Relaxed surfaces of CdCuAlTe3 (C2221)

Miller indices refer to the conventional cell with roughly a = 18.7 Å, b = 6.2 Å, c = 6.2 Å. A slab's termination, or an adsorbate's site, needn't be the most stable one. Unless it was free, the lattice is the bulk crystal's, which may come from another functional.

A (310) slab (6 Al, 6 Cd, 6 Cu and 18 Te atoms), relaxed in r2SCAN:
36
Lattice="6.173 0 0 0 13.1863 0 0 0 25.7324" pbc="T T F"
Te 1.693 0.98 7.073
Te 1.544 9.86 7.141
Te 1.32 5.728 7.285
Cd 2.717 3.454 7.949
Al 2.725 11.939 7.934
Cu 2.63 7.77 8.061
Cd 0.076 1.153 9.41
Cu 0.236 9.798 9.364
Te 4.795 11.918 9.482
Al 0.089 5.662 9.57
Te 4.694 7.802 9.556
Te 4.741 3.489 9.821
Te 1.644 9.833 11.564
Al 3.183 7.692 11.736
Te 1.61 1.326 11.825
Te 1.611 5.539 11.771
Cd 3.202 12.182 11.834
Cu 3.139 3.429 11.88
Cu 0.053 5.509 13.853
Te 4.696 7.611 13.907
Cd 0.116 9.942 13.898
Al 0.096 1.246 13.996
Te 4.698 3.399 13.961
Te 4.731 12.291 14.169
Te 1.655 5.449 15.911
Te 1.608 1.135 16.176
Al 3.175 3.275 16.163
Cd 3.162 7.785 16.322
Te 1.708 10.207 16.251
Cu 3.322 12.326 16.368
Cu 5.717 1.168 17.671
Cd 5.804 5.484 17.783
Al 5.811 10.185 17.798
Te 4.407 3.21 18.447
Te 4.63 12.264 18.592
Te 4.779 7.958 18.66

A (310) slab (6 Al, 6 Cd, 6 Cu and 18 Te atoms), relaxed in r2SCAN:
36
Lattice="6.173 0 0 0 13.1863 0 0 0 25.6121" pbc="T T F"
Te 4.696 11.964 6.857
Te 4.517 3.5 7.188
Te 4.6 7.697 7.333
Cd 5.814 1.093 7.772
Cu 5.762 9.917 7.855
Al 5.746 5.514 8.133
Cd 3.345 12.172 9.268
Te 1.63 9.894 9.353
Cu 3.286 3.406 9.471
Al 3.102 7.744 9.499
Te 1.686 1.327 9.642
Te 1.677 5.478 9.641
Te 4.728 3.38 11.647
Te 4.691 7.601 11.609
Cu 0.056 5.49 11.666
Cd 0.04 9.986 11.668
Al 0.127 1.223 11.777
Te 4.665 12.328 11.812
Al 3.214 3.357 13.835
Te 1.579 5.437 13.8
Cd 3.127 7.779 13.944
Cu 3.143 12.275 13.946
Te 1.642 1.199 13.965
Te 1.604 10.164 14.003
Te 4.773 3.252 15.97
Te 4.764 12.287 15.971
Cu 0.199 1.173 16.141
Al 0.016 10.022 16.113
Cd 0.259 5.593 16.345
Te 4.717 7.871 16.259
Al 2.659 12.252 17.479
Cd 2.727 3.486 17.84
Cu 2.675 7.849 17.757
Te 1.513 10.068 18.28
Te 1.43 1.079 18.424
Te 1.61 5.802 18.755

A (011) slab (10 Al, 10 Cd, 10 Cu and 30 Te atoms), relaxed in r2SCAN:
60
Lattice="8.742 0 0 0 18.726 0 0 0 23.1829" pbc="T T F"
Te 4.369 2.769 6.866
Te 8.594 9.389 6.872
Te 8.716 15.834 6.917
Te 4.345 15.878 7
Te 4.268 9.342 7.235
Te 0.009 2.882 7.253
Cd 2.352 4.301 7.799
Cd 6.392 4.28 7.819
Cu 6.517 10.452 7.832
Cu 2.119 16.888 7.798
Al 6.564 16.915 7.81
Al 1.934 10.316 7.969
Cu 4.338 1.709 9.218
Cu 0.143 8.308 9.175
Cd 8.706 14.243 9.246
Te 6.703 6.597 9.321
Cd 4.31 14.192 9.257
Te 2.235 0.104 9.424
Te 2.167 6.573 9.393
Al 4.435 7.943 9.436
Te 6.522 12.426 9.399
Te 6.475 0.138 9.519
Al 0.009 1.542 9.483
Te 2.105 12.411 9.474
Te 4.384 3.032 11.484
Te 8.738 9.451 11.531
Cd 2.167 4.784 11.591
Cd 6.539 4.894 11.591
Cu 2.167 10.913 11.591
Al 6.539 10.991 11.591
Te 4.362 15.85 11.583
Te 8.715 15.85 11.6
Al 2.167 17.33 11.591
Cu 6.539 17.299 11.591
Te 8.693 3.032 11.699
Te 4.339 9.451 11.652
Te 6.602 0.138 13.664
Al 4.326 1.542 13.7
Al 8.642 7.943 13.747
Te 2.23 12.411 13.709
Te 2.1 0.104 13.759
Te 2.168 6.573 13.79
Te 6.555 12.426 13.784
Te 6.374 6.597 13.862
Cd 0.025 14.192 13.926
Cd 4.371 14.243 13.937
Cu 8.739 1.709 13.965
Cu 4.192 8.308 14.007
Al 2.401 10.316 15.214
Cd 1.983 4.301 15.384
Cd 6.685 4.28 15.364
Cu 6.56 10.452 15.351
Cu 2.216 16.888 15.384
Al 6.513 16.915 15.373
Te 4.326 2.882 15.93
Te 0.067 9.342 15.948
Te 8.732 15.878 16.183
Te 8.708 2.769 16.317
Te 4.483 9.389 16.311
Te 4.361 15.834 16.266

A (110) slab (4 Al, 4 Cd, 4 Cu and 12 Te atoms), relaxed in r2SCAN:
24
Lattice="6.173 0 0 0 9.8613 0 0 0 25.2258" pbc="T T F"
Te 1.107 6.616 6.95
Te 4.457 9.278 8.123
Cu 0.049 1.052 8.443
Cd 2.812 5.258 8.476
Te 1.922 2.47 9.055
Al 0.037 7.525 9.091
Al 3.167 0.409 10.189
Te 4.752 5.656 10.351
Cd 0.1 3.343 11.051
Te 1.543 8.399 11.148
Te 4.7 1.288 12.147
Cu 3.12 6.582 12.143
Te 1.613 4.688 13.079
Cu 0.034 9.255 13.083
Te 4.629 7.438 14.078
Cd 3.187 2.632 14.174
Te 1.665 0.32 14.875
Al 0.081 5.567 15.037
Al 3.123 8.312 16.135
Te 5.009 3.506 16.171
Cd 5.898 0.717 16.75
Cu 3.136 4.924 16.782
Te 1.371 6.559 17.102
Te 4.193 9.221 18.276

A (100) slab (4 Al, 4 Cd, 4 Cu and 12 Te atoms), relaxed in r2SCAN:
24
Lattice="6.173 0 0 0 6.19 0 0 0 33.0211" pbc="T T F"
Cd 3.087 0 8.741
Te 1.201 1.805 8.832
Te 4.972 4.386 8.832
Cu 3.087 3.095 10.23
Al 0 0 10.381
Te 4.579 1.582 11.823
Te 1.594 4.608 11.823
Cu 0 3.095 13.234
Al 3.087 0 13.333
Te 1.517 1.592 14.733
Te 4.656 4.598 14.733
Cd 0 0 16.492
Cd 3.087 3.095 16.529
Te 4.604 1.503 18.288
Te 1.569 4.687 18.288
Al 0 3.095 19.688
Cu 3.087 0 19.787
Te 1.493 1.513 21.198
Te 4.68 4.677 21.198
Al 3.087 3.095 22.64
Cu 0 0 22.791
Te 4.287 1.29 24.189
Te 1.886 4.9 24.189
Cd 0 3.095 24.28

A (510) slab (8 Al, 8 Cd, 8 Cu and 24 Te atoms), relaxed in r2SCAN:
48
Lattice="6.173 0 0 0 18.0871 0 0 0 28.7269" pbc="T T F"
Te 1.007 4.888 7.692
Cd 3.108 3.559 8.619
Te 1.571 8.783 8.564
Cu 2.588 6.464 8.962
Te 4.878 1.785 9.491
Te 1.711 13.016 9.465
Al 2.735 10.655 9.786
Al 6.144 4.031 9.971
Te 4.644 6.203 10.449
Cu 0.203 8.211 10.675
Te 1.441 17.581 10.845
Cd 2.77 15.187 10.911
Te 4.803 10.256 11.281
Cu 3.173 1.359 11.444
Cd 0.093 12.631 11.783
Te 1.63 3.462 11.995
Al 3.129 5.584 12.535
Te 4.792 14.814 12.742
Te 1.589 7.705 12.829
Al 0.161 16.996 13.037
Te 4.673 0.908 13.554
Cd 3.166 9.921 13.59
Cu 0.067 2.924 14.02
Te 1.627 12.21 14.16
Te 4.714 4.979 14.567
Cu 3.154 14.265 14.707
Cd 0.08 7.268 15.137
Te 1.587 16.28 15.173
Al 3.248 0.193 15.689
Te 4.676 9.484 15.898
Te 1.706 2.374 15.985
Al 0.042 11.605 16.192
Te 4.716 13.727 16.732
Cd 3.18 4.557 16.944
Cu 0.086 15.829 17.283
Te 1.716 6.932 17.446
Cd 5.857 2.002 17.816
Te 4.527 17.695 17.882
Cu 3.29 8.978 18.052
Te 1.557 10.986 18.278
Al 3.058 13.158 18.755
Al 5.822 6.533 18.941
Te 1.791 15.404 19.236
Te 4.797 4.173 19.261
Cu 5.675 10.725 19.765
Cd 0.021 13.629 20.108
Te 4.658 8.405 20.163
Te 4.093 12.301 21.035
